Relaxed surfaces of RuSi2 (Cmce)

Miller indices refer to the conventional cell with roughly a = 10.1 Å, b = 8.0 Å, c = 8.1 Å. A slab's termination, or an adsorbate's site, needn't be the most stable one. Unless it was free, the lattice is the bulk crystal's, which may come from another functional.

A (110) slab (16 Ru and 32 Si atoms), relaxed in PBEsol:
48
Lattice="6.456 0 0 0 8.1529 0 0 0 26.07" pbc="T T F"
Si 6.37 1.797 7.437
Si 3.202 0.474 7.5
Si 3.539 4.543 7.686
Si 0.409 6.316 7.865
Ru 2.07 2.575 7.981
Ru 5.899 4.04 8.16
Ru 5.312 8.114 8.549
Si 4.361 2.25 8.746
Ru 2.702 6.621 8.715
Si 1.204 0.37 8.949
Si 1.51 4.555 9.265
Si 4.897 5.869 9.41
Si 2.361 2.248 10.353
Si 5.747 3.618 10.498
Si 6.017 7.681 10.815
Si 2.879 5.9 10.995
Ru 4.563 1.485 11.066
Ru 1.935 0.005 11.239
Ru 1.366 4.075 11.683
Si 0.418 1.823 11.904
Ru 5.188 5.561 11.866
Si 3.725 3.613 12.093
Si 4.005 7.687 12.44
Si 0.94 6.328 12.557
Si 4.873 1.825 13.513
Si 1.808 0.466 13.63
Si 2.088 4.54 13.977
Ru 0.625 2.592 14.204
Si 5.395 6.33 14.166
Ru 4.447 4.078 14.387
Ru 3.878 8.148 14.831
Ru 1.25 6.668 15.004
Si 2.934 2.253 15.075
Si 6.252 0.472 15.255
Si 0.066 4.535 15.573
Si 3.452 5.905 15.717
Si 0.916 2.284 16.66
Si 4.303 3.598 16.805
Si 4.609 7.783 17.121
Si 1.452 5.902 17.324
Ru 3.111 1.531 17.356
Ru 0.501 0.039 17.521
Ru 6.37 4.113 17.91
Ru 3.743 5.578 18.089
Si 5.404 1.837 18.205
Si 2.274 3.61 18.384
Si 5.9 6.356 18.633
Si 2.611 7.679 18.57

A (101) slab (32 Ru and 64 Si atoms), relaxed in PBEsol:
96
Lattice="8.064 0 0 0 12.9677 0 0 0 26.2002" pbc="T T F"
Si 1.794 1.323 7.441
Si 6.27 7.807 7.441
Si 0.476 4.7 7.528
Si 7.588 11.184 7.528
Si 4.468 5.045 7.705
Si 3.596 11.529 7.705
Si 6.278 1.876 7.994
Ru 2.535 3.531 7.998
Si 1.786 8.36 7.994
Ru 5.529 10.015 7.998
Ru 4.027 0.922 8.195
Ru 4.037 7.406 8.195
Ru 8.058 0.317 8.597
Ru 0.006 6.8 8.597
Si 2.264 5.883 8.726
Si 5.8 12.367 8.726
Ru 6.549 4.189 8.791
Ru 1.515 10.672 8.791
Si 0.376 2.706 8.973
Si 7.687 9.19 8.973
Si 4.473 3.028 9.299
Si 3.591 9.511 9.299
Si 5.839 6.394 9.5
Si 2.225 12.878 9.5
Si 2.252 3.85 10.377
Si 5.812 10.334 10.377
Si 4.446 0.796 10.543
Si 3.618 7.28 10.543
Si 0.401 1.045 10.868
Si 7.663 7.529 10.868
Si 5.841 4.396 11.098
Ru 1.53 6.069 11.093
Si 2.223 10.88 11.098
Ru 6.534 12.552 11.093
Ru 0.021 3.451 11.29
Ru 8.043 9.934 11.29
Ru 4.041 2.885 11.744
Ru 4.023 9.369 11.744
Ru 2.508 0.263 11.938
Si 6.275 1.923 11.934
Ru 5.556 6.746 11.938
Si 1.789 8.407 11.934
Si 3.627 5.283 12.151
Si 4.437 11.767 12.151
Si 7.662 5.547 12.483
Si 0.402 12.031 12.483
Si 1.807 2.499 12.642
Si 6.257 8.983 12.642
Si 1.807 6.394 13.558
Si 6.257 12.878 13.558
Si 7.662 3.346 13.718
Si 0.402 9.83 13.718
Si 3.627 3.611 14.049
Si 4.437 10.094 14.049
Si 1.789 0.487 14.266
Ru 5.556 2.147 14.263
Si 6.275 6.971 14.266
Ru 2.508 8.631 14.263
Ru 4.041 6.008 14.456
Ru 4.023 12.492 14.456
Ru 0.021 5.443 14.91
Ru 8.043 11.927 14.91
Ru 1.53 2.825 15.107
Si 5.841 4.497 15.102
Ru 6.534 9.309 15.107
Si 2.223 10.981 15.102
Si 7.663 1.364 15.332
Si 0.401 7.848 15.332
Si 3.618 1.614 15.657
Si 4.446 8.098 15.657
Si 2.252 5.043 15.824
Si 5.812 11.527 15.824
Si 5.839 2.499 16.7
Si 2.225 8.983 16.7
Si 4.473 5.866 16.901
Si 3.591 12.35 16.901
Si 0.376 6.187 17.227
Si 7.687 12.671 17.227
Ru 6.549 4.705 17.41
Ru 1.515 11.189 17.41
Si 2.264 3.01 17.474
Si 5.8 9.494 17.474
Ru 0.006 2.093 17.603
Ru 8.058 8.577 17.603
Ru 4.037 1.488 18.005
Ru 4.027 7.972 18.005
Si 1.786 0.533 18.206
Ru 2.535 5.362 18.202
Si 6.278 7.017 18.206
Ru 5.529 11.846 18.202
Si 4.468 3.849 18.495
Si 3.596 10.332 18.495
Si 0.476 4.194 18.672
Si 7.588 10.678 18.672
Si 6.27 1.086 18.759
Si 1.794 7.57 18.759

A (211) slab (48 Ru and 96 Si atoms), relaxed in PBEsol:
144
Lattice="11.4672 0 0 -0.1257 15.27 0 0 0 24.8762" pbc="T T F"
Ru 0.008 1.668 7.345
Si 10.233 3.745 7.433
Si 1.285 3.768 7.411
Si 1.271 7.593 7.506
Si 4.295 7.576 7.541
Ru 5.647 13.853 7.544
Si 1.902 0.184 7.61
Si 9.579 0.229 7.607
Si 6.548 11.633 7.625
Si 10.462 11.709 7.646
Ru 11.341 13.933 7.562
Si 3.724 4.131 7.773
Si 7.557 4.162 7.806
Si 6.622 7.938 7.84
Si 10.379 7.999 7.789
Ru 4.994 9.836 7.836
Ru 0.542 9.88 7.801
Si 4.306 0.556 7.92
Si 1.518 12.171 7.921
Si 7.054 0.584 7.972
Ru 5.63 5.655 7.985
Ru 11.411 5.756 8.038
Si 3.957 12.093 7.994
Ru 5.658 2.636 8.157
Ru 8.496 11.449 9.097
Si 10.143 2.032 9.313
Si 1.262 2.065 9.329
Ru 2.783 8.38 9.251
Ru 8.503 8.369 9.278
Si 7.185 13.569 9.296
Si 9.743 13.603 9.271
Si 3.76 6.076 9.439
Si 7.56 6.099 9.383
Si 6.636 9.945 9.514
Si 10.379 9.926 9.493
Ru 9.257 4.294 9.624
Si 3.803 2.465 9.697
Si 7.526 2.461 9.666
Ru 2.066 4.331 9.687
Si 0.84 13.999 9.704
Si 4.611 13.996 9.678
Ru 8.569 0.269 9.946
Si 1.189 6.592 9.884
Si 10.096 6.556 9.857
Si 1.469 10.425 9.866
Si 4.029 10.4 9.925
Ru 2.844 0.243 9.951
Ru 2.731 12.521 10.157
Ru 5.678 5.896 10.945
Si 4.351 8.025 11.109
Si 6.898 8.032 11.141
Ru 5.681 2.879 11.209
Ru 11.394 2.882 11.233
Si 7.18 11.82 11.205
Si 9.765 11.868 11.203
Si 0.943 0.633 11.403
Si 4.748 0.621 11.381
Si 3.786 4.412 11.404
Si 7.572 4.399 11.399
Si 1.771 8.503 11.521
Si 9.443 8.513 11.543
Ru 6.326 14.084 11.524
Ru 10.575 14.125 11.549
Si 0.814 12.298 11.636
Si 4.612 12.293 11.624
Ru 11.34 10.042 11.732
Si 7.27 1.093 11.808
Si 9.814 1.121 11.829
Si 1.18 4.895 11.845
Si 10.091 4.885 11.801
Ru 5.609 10.03 11.762
Ru 11.338 7.026 11.955
Ru 2.839 0.408 12.922
Si 1.529 2.539 13.031
Si 4.363 6.312 13.048
Si 4.086 2.548 13.075
Si 6.907 6.341 13.069
Ru 2.711 12.661 13.145
Ru 8.442 12.674 13.114
Si 1.77 10.406 13.24
Ru 3.476 8.578 13.327
Si 9.439 10.411 13.252
Si 4.608 14.19 13.333
Ru 7.725 8.62 13.352
Si 0.813 14.2 13.355
Si 6.604 3.035 13.477
Si 10.391 3.021 13.473
Si 1.767 6.801 13.474
Si 9.429 6.812 13.496
Ru 2.783 4.551 13.643
Ru 8.496 4.555 13.667
Si 4.286 10.835 13.674
Si 6.871 10.883 13.671
Si 7.153 14.671 13.735
Si 9.7 14.678 13.768
Ru 8.499 1.537 13.931
Ru 11.32 10.183 14.719
Ru 5.608 7.165 14.93
Ru 11.333 7.19 14.925
Si 1.521 0.841 14.993
Si 4.081 0.877 15.019
Si 1.115 12.278 15.011
Si 10.022 12.303 14.951
Ru 0.643 3.102 15.189
Si 6.65 4.973 15.211
Si 10.374 4.968 15.179
Si 1.744 8.705 15.172
Si 9.44 8.708 15.198
Ru 4.92 3.139 15.252
Si 10.416 1.357 15.438
Si 3.672 12.777 15.383
Si 7.415 12.758 15.363
Si 6.617 1.334 15.493
Si 1.447 5.368 15.547
Si 4.034 5.402 15.563
Si 4.308 9.1 15.606
Si 6.866 9.134 15.58
Ru 5.548 14.334 15.598
Ru 11.269 14.324 15.625
Ru 5.555 11.255 15.779
Ru 8.518 4.797 16.719
Ru 2.766 1.677 16.838
Ru 8.547 1.778 16.892
Si 7.123 6.849 16.904
Si 10.094 10.611 16.882
Si 9.871 6.877 16.956
Si 1.066 10.532 16.955
Ru 9.057 12.868 17.04
Si 7.429 14.766 17.036
Si 6.62 3.271 17.07
Si 10.453 3.303 17.103
Ru 2.042 12.824 17.075
Si 3.672 14.705 17.087
Si 3.589 10.994 17.23
Si 0.807 7.249 17.266
Si 4.598 7.204 17.27
Ru 2.71 8.77 17.314
Ru 8.404 8.85 17.332
Si 7.503 11.07 17.252
Si 9.756 15.127 17.335
Si 3.943 3.689 17.443
Si 1.313 15.11 17.37
Si 1.424 3.665 17.465
Ru 2.701 5.765 17.532
